Relaxed point defects in Ag3Cu3P2S8 (P1)

Each is one defect in a periodic cell, named by the atoms that it adds and removes. Nearby atoms may have rearranged, and its site needn't be the most stable one. Unless it was free, the lattice is the bulk crystal's, which may come from another functional.

Mn in place of one Ag atom (Ag11Cu12MnP8S32, charge +4, atomic moments summing to 3.7 μB), relaxed in r2SCAN:
64
Lattice="6.2533 -6.3033 7.7084 -6.1558 6.42 7.7004 -6.269 -6.31 7.7058" pbc="T T T"
S -0.857 -1.111 2.153
P -0.078 -0.169 3.821
S -0.871 -0.948 5.543
Ag 0.072 -3.336 5.696
Cu -3.155 -0.886 5.779
S -3.757 -3.134 5.991
S 2.516 -3.141 5.997
S -3.729 3.241 5.962
S -3.767 -6.085 7.707
S 2.488 -6.092 7.701
P -3.141 -4.085 7.719
P 3.126 -4.091 7.725
S -3.69 0.296 7.686
P -3.126 2.306 7.688
S -1.098 -4.011 7.806
S -3.914 3.265 9.348
S -3.961 -3.107 9.363
S 2.295 -3.117 9.369
Cu -3.158 -7.295 9.588
Cu 3.104 -7.27 9.592
Cu 0.036 -3.232 9.611
Cu -3.109 -0.942 9.567
Cu -6.193 3.156 9.643
Cu -6.231 -3.207 9.652
S -7.074 -1.081 9.792
S -0.824 -1.105 9.819
S -0.88 -7.476 9.853
S -6.893 -4.453 11.445
S -0.688 -4.492 11.358
P -6.299 -0.1 11.442
S -6.892 1.864 11.396
S -4.272 -6.716 11.543
S 1.979 -6.7 11.527
P -0.105 -6.468 11.492
Ag -3.205 -4.412 11.473
Ag 3.08 -4.421 11.477
S -4.228 -0.342 11.503
P -0.069 -0.093 11.468
Ag -3.145 1.951 11.476
S -0.875 -7.252 13.223
S -7.1 -0.935 13.183
S -0.87 -0.903 13.183
Ag 0.048 -9.656 13.416
Ag 0.075 -3.285 13.364
Mn -6.229 -3.217 13.424
Cu -3.148 -7.202 13.5
Cu -9.4 -0.815 13.484
Cu -3.145 -0.836 13.477
S -3.803 -3.089 13.702
Ag -6.216 -6.157 15.416
Ag 0.063 -6.136 15.353
S -3.719 -6.034 15.411
Ag -6.166 0.125 15.38
S -1.106 -10.295 15.549
P -3.117 -4.032 15.46
S -7.307 -3.869 15.478
S -1.086 -3.868 15.506
S -3.912 -3.047 17.098
Cu -3.118 -7.261 17.287
Cu -6.155 -3.182 17.319
S -6.895 -4.426 19.077
S -4.256 -6.666 19.218
Ag -3.169 -4.392 19.236
Ag -6.156 -6.126 22.994

Mn in place of one Ag atom (Ag11Cu12MnP8S32, charge +2, atomic moments summing to 3.7 μB), relaxed in r2SCAN:
64
Lattice="6.2533 -6.3033 7.7084 -6.1558 6.42 7.7004 -6.269 -6.31 7.7058" pbc="T T T"
S -0.87 -1.11 2.169
P -0.066 -0.165 3.829
S -0.889 -0.932 5.54
Ag 0.073 -3.314 5.714
Cu -3.17 -0.871 5.778
S -3.746 -3.129 5.989
S 2.528 -3.138 5.99
S -3.712 3.238 5.96
S -3.766 -6.098 7.705
S 2.493 -6.099 7.702
P -3.15 -4.099 7.712
P 3.118 -4.099 7.717
S -3.693 0.286 7.699
P -3.135 2.292 7.684
S -1.105 -4.029 7.806
S -3.914 3.268 9.341
S -3.969 -3.113 9.354
S 2.292 -3.111 9.354
Cu -3.162 -7.295 9.597
Cu 3.098 -7.275 9.604
Cu -6.237 -3.204 9.634
Cu 0.04 -3.224 9.598
Cu -3.105 -0.959 9.578
Cu -6.183 3.17 9.628
S -7.083 -1.083 9.798
S -0.831 -1.109 9.834
S -0.889 -7.471 9.855
S -0.673 -4.488 11.364
S -6.887 -4.449 11.443
P -6.287 -0.096 11.435
S -6.877 1.864 11.393
S -4.265 -6.697 11.541
S 1.979 -6.687 11.528
P -0.101 -6.461 11.492
Ag -3.189 -4.384 11.483
Ag 3.08 -4.402 11.454
S -4.221 -0.331 11.496
P -0.056 -0.097 11.479
Ag -3.135 1.971 11.47
S -0.892 -7.249 13.216
S -7.105 -0.936 13.176
S -0.876 -0.894 13.19
Ag 0.05 -9.642 13.414
Ag 0.087 -3.27 13.385
Mn -6.232 -3.211 13.425
Cu -3.155 -7.189 13.494
Cu -9.392 -0.813 13.482
Cu -3.148 -0.826 13.466
S -3.812 -3.081 13.703
Ag 0.055 -6.164 15.346
Ag -6.216 -6.202 15.438
S -3.722 -6.043 15.414
Ag -6.163 0.1 15.381
S -1.108 -10.318 15.541
P -3.134 -4.044 15.459
S -7.307 -3.89 15.471
S -1.1 -3.883 15.51
S -3.92 -3.041 17.09
Cu -3.121 -7.259 17.3
Cu -6.161 -3.173 17.302
S -6.882 -4.433 19.069
S -4.247 -6.654 19.223
Ag -3.155 -4.37 19.221
Ag -6.158 -6.178 23.049

Mn in place of one Ag atom (Ag11Cu12MnP8S32, atomic moments summing to 3.8 μB), loosely relaxed in r2SCAN:
64
Lattice="6.2533 -6.3033 7.7084 -6.1558 6.42 7.7004 -6.269 -6.31 7.7058" pbc="T T T"
S -0.889 -1.072 2.155
P -0.081 -0.147 3.827
S -0.907 -0.94 5.524
Ag 0.072 -3.31 5.723
Cu -3.197 -0.87 5.79
S -3.761 -3.14 5.999
S 2.532 -3.147 5.982
S -3.696 3.21 5.987
S -3.761 -6.107 7.715
S 2.487 -6.088 7.702
P -3.156 -4.109 7.719
P 3.108 -4.095 7.72
S -3.75 0.262 7.7
P -3.089 2.268 7.745
S -1.108 -4.036 7.812
S -3.964 -3.126 9.366
S 2.289 -3.119 9.364
S -4.001 3.276 9.364
Cu -3.192 -7.345 9.609
Cu 3.079 -7.26 9.606
Cu -6.236 -3.202 9.642
Cu 0.029 -3.214 9.601
Cu -3.133 -0.951 9.563
Cu -6.255 3.211 9.628
S -7.09 -1.084 9.812
S -0.841 -1.109 9.827
S -0.897 -7.488 9.855
S -0.667 -4.499 11.369
P -6.294 -0.079 11.44
S -6.884 1.874 11.39
Ag -3.143 2.004 11.416
S -4.276 -6.688 11.549
S 1.97 -6.693 11.532
P -0.115 -6.469 11.49
S -6.878 -4.441 11.452
Ag -3.187 -4.373 11.523
Ag 3.078 -4.387 11.498
S -4.221 -0.318 11.495
P -0.062 -0.091 11.466
S -0.915 -7.269 13.206
S -7.106 -0.93 13.166
S -0.879 -0.878 13.186
Ag 0.026 -9.672 13.39
Ag 0.112 -3.25 13.387
Mn -6.137 -3.154 13.393
Cu -3.189 -7.182 13.504
Cu -9.401 -0.859 13.508
Cu -3.156 -0.816 13.463
S -3.764 -3.069 13.698
Ag 0.012 -6.212 15.34
S -7.03 -3.85 15.333
Ag -6.231 -6.235 15.429
S -3.702 -6.037 15.432
Ag -6.183 0.069 15.383
S -1.114 -10.304 15.542
P -3.115 -4.042 15.465
S -1.072 -3.896 15.501
S -3.856 -3.043 17.119
Cu -6.109 -3.155 17.241
Cu -3.136 -7.263 17.32
S -6.872 -4.432 19.009
S -4.253 -6.663 19.238
Ag -3.16 -4.381 19.255
Ag -6.161 -6.177 23.044

Mn in place of one Ag atom (Ag11Cu12MnP8S32, charge -2, atomic moments summing to 3.7 μB), loosely relaxed in r2SCAN:
64
Lattice="6.2533 -6.3033 7.7084 -6.1558 6.42 7.7004 -6.269 -6.31 7.7058" pbc="T T T"
S -0.914 -1.098 2.157
P -0.122 -0.165 3.823
S -0.927 -0.916 5.549
Ag 0.046 -3.278 5.741
Cu -3.205 -0.856 5.782
S -3.779 -3.144 5.998
S 2.504 -3.124 6.056
S -3.71 3.231 6.057
S 2.53 -6.167 7.643
S -3.774 -6.095 7.732
P -3.178 -4.087 7.722
P 3.1 -4.143 7.747
S -3.778 0.244 7.694
S -1.12 -4.064 7.818
P -3.053 2.252 7.804
S 2.289 -3.202 9.405
S -3.963 -3.149 9.385
S -4.016 3.317 9.374
Cu -3.17 -0.984 9.542
Cu 3.027 -7.359 9.572
Cu -3.177 -7.307 9.631
Cu 0.014 -3.231 9.607
Cu -6.254 3.215 9.64
Cu -6.224 -3.204 9.653
S -7.068 -1.081 9.844
S -0.86 -1.118 9.811
S -0.882 -7.493 9.861
S -4.207 0.008 11.345
Ag -3.111 -4.615 11.403
S -6.96 -4.491 11.389
S -0.623 -4.497 11.416
P -6.262 -0.002 11.426
S -6.933 1.919 11.414
S 1.973 -6.688 11.523
P -0.102 -6.471 11.499
P -0.08 -0.112 11.459
Ag -3.059 2.27 11.474
S -4.321 -6.797 11.586
Ag 3.019 -4.373 11.64
Ag -9.429 1.753 11.717
S -3.904 -2.865 12.912
S -7.086 -0.882 13.148
S -0.934 -7.291 13.194
Mn -6.1 -3.118 13.207
S -0.932 -0.844 13.174
Cu -3.227 -0.762 13.302
Ag -0.006 -9.702 13.351
Ag 0.051 -3.208 13.529
Cu -9.371 -0.841 13.549
Cu -3.212 -7.119 13.574
S -6.825 -3.763 15.235
Ag -0.003 -6.233 15.331
Ag 0.095 0.106 15.341
Ag -6.146 0.033 15.379
S -1.117 -10.309 15.542
Ag -6.138 -6.168 15.478
P -3.195 -3.991 15.533
S -3.634 -6.132 15.563
S -1.067 -3.978 15.591
Cu -5.978 -3.11 17.17
Cu -3.106 -7.323 17.405
S -3.753 -3.147 17.432
S -6.832 -4.445 18.939
S -4.283 -6.791 19.276

Mn in place of one Ag atom (Ag11Cu12MnP8S32, charge -4, atomic moments summing to 3.8 μB), loosely relaxed in r2SCAN:
64
Lattice="6.2533 -6.3033 7.7084 -6.1558 6.42 7.7004 -6.269 -6.31 7.7058" pbc="T T T"
S -0.992 -1.12 2.145
P -0.054 -0.104 3.794
S -1.032 -0.976 5.453
S -3.697 -3.285 5.647
Ag 0.106 -3.22 5.708
Cu -3.314 -0.979 5.688
S -3.676 3.124 5.945
S 2.574 -3.084 5.984
S -3.793 -6.144 7.577
P -3.281 -4.026 7.581
Ag -0.03 -0.1 7.584
S 2.594 -6.069 7.689
P 3.163 -4.063 7.711
S -1.156 -4.008 7.706
S -3.63 0.184 7.747
P -3.082 2.206 7.682
Ag -6.259 -6.255 7.798
Ag -6.08 0.158 7.976
Cu -3 -7.35 9.333
S 2.232 -3.076 9.297
S -3.921 3.298 9.273
S -0.741 -7.488 9.392
Cu -0.059 -3.217 9.515
Cu -6.186 3.258 9.556
Cu 2.987 -7.236 9.715
S -0.892 -1.084 9.848
Cu -3.229 -0.96 9.755
S -7.138 -1.031 9.902
Cu -6.289 -3.146 9.993
S -4.094 -3.012 10.148
Ag 2.785 -4.639 11.275
S -6.881 1.958 11.347
S -7.273 -4.543 11.44
S -0.652 -4.458 11.356
Ag -3.092 2.221 11.403
S 1.728 -6.814 11.532
S -3.087 -6.662 11.51
P -0.559 -6.641 11.512
P -0.079 -0.094 11.472
P -6.331 0.004 11.516
Mn -3.023 -4.368 11.625
S -4.246 -0.024 11.63
S -7.124 -0.838 13.206
S -0.865 -0.841 13.214
Ag -6.197 -3.248 13.258
Ag 0.117 -3.263 13.383
Cu -9.402 -0.879 13.434
Ag 0.069 -9.656 13.48
Cu -3.172 -0.879 13.459
S -0.68 -7.242 13.65
S -3.731 -3.12 13.605
Cu -2.943 -7.219 13.705
Ag -6.017 0.267 15.196
S -3.789 -6.019 15.415
S -7.308 -4.033 15.437
P -3.127 -4.037 15.424
S -1.081 -3.915 15.491
S -1.086 -10.23 15.66
S -3.95 -3.038 17.011
Cu -3.148 -7.19 17.28
Cu -6.22 -3.192 17.255
Ag -3.154 -4.437 18.961
S -6.832 -4.406 19.066
S -4.274 -6.725 19.213

Mn in place of one Ag atom (Ag11Cu12MnP8S32, charge -3, atomic moments summing to 4.4 μB), loosely relaxed in r2SCAN:
64
Lattice="6.2533 -6.3033 7.7084 -6.1558 6.42 7.7004 -6.269 -6.31 7.7058" pbc="T T T"
S -0.944 -1.067 2.166
P -0.144 -0.161 3.837
S -0.97 -0.921 5.553
Ag 0.052 -3.271 5.736
Cu -3.257 -0.887 5.819
S -3.792 -3.173 5.991
S 2.518 -3.118 6.053
S -3.741 3.195 6.088
S 2.529 -6.182 7.647
S -3.757 -6.127 7.715
P -3.183 -4.109 7.718
P 3.097 -4.144 7.74
S -3.905 0.21 7.699
S -1.119 -4.09 7.808
P -3.003 2.187 7.843
S -3.959 -3.178 9.394
S 2.293 -3.188 9.393
S -4.082 3.286 9.36
Cu -3.2 -0.994 9.519
Cu -3.191 -7.36 9.607
Cu 2.997 -7.339 9.594
Cu 0.014 -3.205 9.578
Cu -6.323 3.234 9.591
Cu -6.222 -3.208 9.67
S -7.08 -1.08 9.838
S -0.88 -1.104 9.806
S -0.886 -7.498 9.872
Ag -3.095 -4.742 11.314
S -6.937 -4.471 11.436
S -0.612 -4.479 11.4
S -4.211 -0.051 11.371
P -6.269 -0.01 11.426
S -6.923 1.914 11.403
Ag -3.112 2.254 11.446
S 1.97 -6.647 11.548
P -0.105 -6.45 11.497
P -0.08 -0.091 11.451
S -4.349 -6.858 11.577
Ag 3.03 -4.327 11.654
Ag -9.399 1.686 11.764
S -3.616 -2.968 12.916
Mn -5.88 -3.074 13.131
S -7.056 -0.93 13.138
S -0.946 -7.276 13.186
S -0.9 -0.803 13.181
Ag -0.027 -9.69 13.346
Cu -3.204 -0.793 13.325
Cu -3.213 -7.033 13.544
Ag 0.025 -3.191 13.539
Cu -9.353 -0.91 13.538
S -6.456 -3.671 15.22
Ag -0.113 -6.141 15.332
Ag -6.149 -0.022 15.378
S -1.116 -10.31 15.548
Ag -6.223 -6.143 15.456
S -3.676 -6.077 15.526
P -3.354 -3.882 15.544
S -1.191 -3.906 15.558
Cu -5.935 -3.056 17.286
Cu -3.12 -7.269 17.357
S -3.707 -3.129 17.563
S -6.855 -4.432 18.931
S -4.285 -6.817 19.26
Ag -6.154 -6.203 23.074

Mn in place of one Ag atom (Ag11Cu12MnP8S32, charge -1, atomic moments summing to 4.5 μB), loosely relaxed in r2SCAN:
64
Lattice="6.2533 -6.3033 7.7084 -6.1558 6.42 7.7004 -6.269 -6.31 7.7058" pbc="T T T"
P -0.11 -0.336 3.884
Ag -0.01 -3.213 5.651
Cu -3.083 -0.807 5.749
S -0.809 -0.831 5.842
S -3.727 -3.113 5.973
S 2.506 -3.101 5.968
S -3.698 3.212 5.951
S -3.822 -6.068 7.745
S 2.346 -6.016 7.653
P 3.034 -4.077 7.689
P -3.161 -4.046 7.713
Ag -6.154 -0.16 7.742
S -3.693 0.31 7.698
P -3.105 2.314 7.711
S -1.123 -4.017 7.809
S -7.141 5.242 9.041
S -3.958 3.278 9.345
Cu 3.067 -7.319 9.425
S -3.979 -3.08 9.357
S 2.286 -3.103 9.366
Cu -6.236 3.214 9.39
Cu 0.027 -3.211 9.599
Cu -3.154 -0.899 9.601
Cu -3.223 -7.313 9.709
Cu -6.229 -3.292 9.676
S -0.901 -7.483 9.887
S -7.1 -1.134 9.893
S -0.865 -1.113 9.908
S -6.813 1.944 11.287
S -6.872 -4.57 11.425
S -0.583 -4.497 11.399
Ag 3.174 -4.502 11.416
Ag -3.172 1.985 11.435
S 2.041 -6.765 11.475
P -0.044 -6.477 11.501
Ag -3.124 -4.357 11.474
P -0.05 -0.075 11.508
P -6.317 -0.046 11.489
S -4.205 -6.606 11.636
S -4.236 -0.33 11.554
S -0.842 -7.282 13.213
S -7.147 -0.838 13.195
S -0.829 -0.808 13.325
Ag 0.083 -9.678 13.425
Ag -6.136 -3.248 13.358
Cu -3.115 -7.185 13.523
Ag 0.069 -3.186 13.459
Cu -9.441 -0.824 13.532
Cu -3.119 -0.804 13.535
S -3.681 -3.074 13.701
Mn -0.02 -12.389 15.28
S -3.758 -6.067 15.421
S -1.065 -4.207 15.437
P -3.095 -4.095 15.402
Ag -6.302 0.051 15.432
S -1.139 -10.257 15.531
S -7.336 -3.811 15.495
Ag -6.241 -6.121 15.643
S -3.917 -3.089 17.037
Cu -3.131 -7.249 17.32
Cu -6.158 -3.191 17.321
S -6.9 -4.423 19.08
Ag -3.095 -4.33 19.138
S -4.238 -6.614 19.248

Mn in place of one Ag atom (Ag11Cu12MnP8S32, charge +1, atomic moments summing to 4.6 μB), relaxed in r2SCAN:
64
Lattice="6.2533 -6.3033 7.7084 -6.1558 6.42 7.7004 -6.269 -6.31 7.7058" pbc="T T T"
S -0.868 -1.112 2.167
P -0.064 -0.175 3.831
S -0.89 -0.94 5.54
Ag 0.073 -3.319 5.717
Cu -3.18 -0.89 5.792
S 2.535 -3.156 5.987
S -3.745 -3.148 5.989
S -3.704 3.221 5.956
S -3.762 -6.106 7.713
S 2.499 -6.105 7.708
P -3.147 -4.111 7.714
P 3.119 -4.11 7.721
S -3.687 0.282 7.706
P -3.129 2.28 7.684
S -1.102 -4.033 7.809
S -3.908 3.254 9.34
S -3.963 -3.129 9.359
S 2.295 -3.124 9.358
Cu -3.171 -7.312 9.609
Cu 3.092 -7.289 9.613
Cu -6.237 -3.211 9.642
Cu 0.04 -3.228 9.599
Cu -3.108 -0.976 9.583
Cu -6.184 3.174 9.619
S -7.082 -1.093 9.806
S -0.824 -1.119 9.831
S -0.887 -7.482 9.859
S -6.884 -4.462 11.444
S -0.666 -4.51 11.361
P -6.28 -0.102 11.437
S -6.868 1.853 11.386
S -4.261 -6.708 11.549
S 1.983 -6.708 11.539
P -0.1 -6.474 11.5
Ag -3.186 -4.384 11.5
Ag 3.073 -4.411 11.453
S -4.212 -0.34 11.499
P -0.051 -0.111 11.479
Ag -3.132 1.97 11.467
S -0.892 -7.268 13.222
S -7.103 -0.94 13.18
S -0.874 -0.901 13.193
Ag 0.043 -9.664 13.415
Ag 0.09 -3.275 13.378
Mn -6.235 -3.216 13.427
Cu -3.166 -7.204 13.503
Cu -9.397 -0.83 13.495
Cu -3.155 -0.843 13.471
S -3.811 -3.092 13.704
Ag -6.218 -6.23 15.436
Ag 0.05 -6.195 15.354
S -3.717 -6.047 15.42
Ag -6.168 0.089 15.395
S -1.105 -10.327 15.548
P -3.127 -4.057 15.461
S -7.298 -3.906 15.473
S -1.092 -3.897 15.506
S -3.912 -3.053 17.09
Cu -3.129 -7.273 17.305
Cu -6.157 -3.179 17.294
S -6.87 -4.452 19.059
S -4.239 -6.665 19.229
Ag -3.152 -4.371 19.221
Ag -6.16 -6.192 23.044

Mn in place of one Ag atom (Ag11Cu12MnP8S32, charge +3, atomic moments summing to 4.6 μB), relaxed in r2SCAN:
64
Lattice="6.2533 -6.3033 7.7084 -6.1558 6.42 7.7004 -6.269 -6.31 7.7058" pbc="T T T"
S -0.867 -1.114 2.165
P -0.068 -0.166 3.825
S -0.882 -0.942 5.537
Ag 0.075 -3.329 5.703
Cu -3.156 -0.871 5.774
S -3.749 -3.129 5.993
S 2.522 -3.137 5.993
S -3.717 3.242 5.96
S -3.769 -6.096 7.709
S 2.488 -6.097 7.699
P -3.147 -4.094 7.717
P 3.118 -4.092 7.721
S -3.697 0.286 7.692
P -3.135 2.297 7.684
S -1.103 -4.026 7.804
S -3.92 3.266 9.342
S -3.968 -3.108 9.357
S 2.287 -3.11 9.359
Cu -3.155 -7.299 9.592
Cu 3.104 -7.265 9.598
Cu -6.231 -3.208 9.64
Cu 0.038 -3.234 9.604
Cu -3.104 -0.944 9.573
Cu -6.19 3.156 9.63
S -7.081 -1.084 9.8
S -0.833 -1.11 9.834
S -0.887 -7.475 9.857
S -0.682 -4.488 11.363
S -6.888 -4.45 11.447
P -6.291 -0.097 11.44
S -6.885 1.866 11.394
S -4.267 -6.701 11.539
S 1.979 -6.686 11.527
P -0.102 -6.464 11.493
Ag -3.195 -4.391 11.481
Ag 3.089 -4.408 11.457
S -4.225 -0.335 11.5
P -0.061 -0.097 11.477
Ag -3.138 1.958 11.467
S -0.886 -7.25 13.217
S -7.109 -0.93 13.179
S -0.874 -0.9 13.19
Ag 0.056 -9.65 13.418
Ag 0.091 -3.278 13.372
Mn -6.235 -3.207 13.431
Cu -3.147 -7.192 13.492
Cu -9.396 -0.803 13.479
Cu -3.138 -0.823 13.469
S -3.809 -3.082 13.703
Ag -6.215 -6.188 15.431
Ag 0.06 -6.154 15.352
S -3.723 -6.044 15.413
Ag -6.161 0.11 15.387
S -1.111 -10.31 15.543
P -3.129 -4.041 15.457
S -7.312 -3.889 15.477
S -1.097 -3.881 15.502
S -3.919 -3.043 17.091
Cu -3.113 -7.259 17.294
Cu -6.158 -3.181 17.311
S -6.891 -4.43 19.078
S -4.253 -6.656 19.219
Ag -3.158 -4.379 19.222
Ag -6.157 -6.157 23.035
